Relaxed structures: LaMnSi3

In LaMnSi3, a fraction x of the Mn atoms was replaced by Co. Every composition used one cell of 10 atoms with 2 of these sites, and the atoms and the lattice relaxed.

LaMnSi3 (Fmm2), relaxed in r2SCAN (our DFT code):
{"group": "Fmm2", "cell": {"a": 5.957, "b": 5.958, "c": 9.866}, "sites": [["La", "4a", 0, 0, 0.0014], ["Mn", "4a", 0, 0, 0.3402], ["Si", "4a", 0, 0, 0.5684], ["Si", "8b", 0.25, 0.25, 0.2443]]}

LaMnSi3 (started in Fmm2), relaxed in PBEsol (our DFT code) (doubtful: it relaxed to a cell whose proportions differ from the given one's by over 8%):
{"group": "I4mm", "cell": {"a": 4.178, "c": 9.759}, "sites": [["La", "2a", 0, 0, 0.9997], ["Mn", "2a", 0, 0, 0.3409], ["Si", "2a", 0, 0, 0.5708], ["Si", "4b", 0, 0.5, 0.2437]]}

LaMnSi3 (Fmm2), relaxed in r2SCAN+rVV10 (our DFT code):
{"group": "Fmm2", "cell": {"a": 5.942, "b": 5.943, "c": 9.837}, "sites": [["La", "4a", 0, 0, 0.0009], ["Mn", "4a", 0, 0, 0.3405], ["Si", "4a", 0, 0, 0.569], ["Si", "8b", 0.25, 0.25, 0.2442]]}

LaMnSi3 (Fmm2), relaxed in mBEEF (VASP):
{"group": "Fmm2", "cell": {"a": 5.915, "b": 5.92, "c": 9.742}, "sites": [["La", "4a", 0, 0, 0.9999], ["Mn", "4a", 0, 0, 0.6589], ["Si", "4a", 0, 0, 0.4274], ["Si", "8b", 0.25, 0.25, 0.2576]]}

LaMnSi3 (Fmm2), relaxed in HSE06 (our DFT code):
{"group": "Fmm2", "cell": {"a": 5.903, "b": 5.905, "c": 9.93}, "sites": [["La", "4a", 0, 0, 0.005], ["Mn", "4a", 0, 0, 0.3383], ["Si", "4a", 0, 0, 0.5603], ["Si", "8b", 0.25, 0.25, 0.2475]]}

LaMnSi3 (started in Fmm2), relaxed in LDA (CP2K):
{"group": "I4mm", "cell": {"a": 4.164, "c": 9.713}, "sites": [["La", "2a", 0, 0, 0], ["Mn", "2a", 0, 0, 0.6601], ["Si", "2a", 0, 0, 0.4304], ["Si", "4b", 0, 0.5, 0.2554]]}

La2MnCoSi6 (Amm2), relaxed in r2SCAN+rVV10 (our DFT code):
{"group": "Amm2", "cell": {"a": 5.912, "b": 5.896, "c": 9.727}, "sites": [["Co", "2b", 0.5, 0, 0.8401], ["La", "2a", 0, 0, 0.9965], ["La", "2b", 0.5, 0, 0.5007], ["Mn", "2a", 0, 0, 0.3423], ["Si", "2a", 0, 0, 0.5729], ["Si", "2b", 0.5, 0, 0.0736], ["Si", "8f", 0.256, 0.2449, 0.2429]]}

La2MnCoSi6 (Amm2), relaxed in mBEEF (VASP):
{"group": "Amm2", "cell": {"a": 5.888, "b": 5.867, "c": 9.646}, "sites": [["Co", "2b", 0.5, 0, 0.841], ["La", "2a", 0, 0, 0.9967], ["La", "2b", 0.5, 0, 0.4996], ["Mn", "2a", 0, 0, 0.3419], ["Si", "2a", 0, 0, 0.5753], ["Si", "2b", 0.5, 0, 0.0765], ["Si", "8f", 0.2553, 0.2472, 0.2416]]}

La2MnCoSi6 (Amm2), relaxed in HSE06 (our DFT code):
{"group": "Amm2", "cell": {"a": 5.89, "b": 5.883, "c": 9.711}, "sites": [["Co", "2b", 0.5, 0, 0.8388], ["La", "2a", 0, 0, 0.998], ["La", "2b", 0.5, 0, 0.5022], ["Mn", "2a", 0, 0, 0.3407], ["Si", "2a", 0, 0, 0.5677], ["Si", "2b", 0.5, 0, 0.0716], ["Si", "8f", 0.2566, 0.2439, 0.2446]]}

La2MnCoSi6 (Amm2), relaxed in LDA (CP2K):
{"group": "Amm2", "cell": {"a": 5.859, "b": 5.84, "c": 9.633}, "sites": [["Co", "2b", 0.5, 0, 0.8394], ["La", "2a", 0, 0, 0.9974], ["La", "2b", 0.5, 0, 0.4998], ["Mn", "2a", 0, 0, 0.3418], ["Si", "2a", 0, 0, 0.5727], ["Si", "2b", 0.5, 0, 0.0724], ["Si", "8f", 0.2543, 0.2462, 0.2435]]}

LaCoSi3 (Fmm2), relaxed in r2SCAN (our DFT code):
{"group": "Fmm2", "cell": {"a": 5.891, "b": 5.893, "c": 9.646}, "sites": [["Co", "4a", 0, 0, 0.6594], ["La", "4a", 0, 0, 0.0021], ["Si", "4a", 0, 0, 0.4226], ["Si", "8b", 0.25, 0.25, 0.2586]]}

LaCoSi3 (Fmm2), relaxed in r2SCAN+rVV10 (our DFT code):
{"group": "Fmm2", "cell": {"a": 5.875, "b": 5.878, "c": 9.623}, "sites": [["Co", "4a", 0, 0, 0.6591], ["La", "4a", 0, 0, 0.0024], ["Si", "4a", 0, 0, 0.4226], ["Si", "8b", 0.25, 0.25, 0.2586]]}

LaCoSi3 (Fmm2), relaxed in HSE06 (our DFT code):
{"group": "Fmm2", "cell": {"a": 5.858, "b": 5.868, "c": 9.592}, "sites": [["Co", "4a", 0, 0, 0.6602], ["La", "4a", 0, 0, 0.0015], ["Si", "4a", 0, 0, 0.4243], ["Si", "8b", 0.25, 0.25, 0.2576]]}
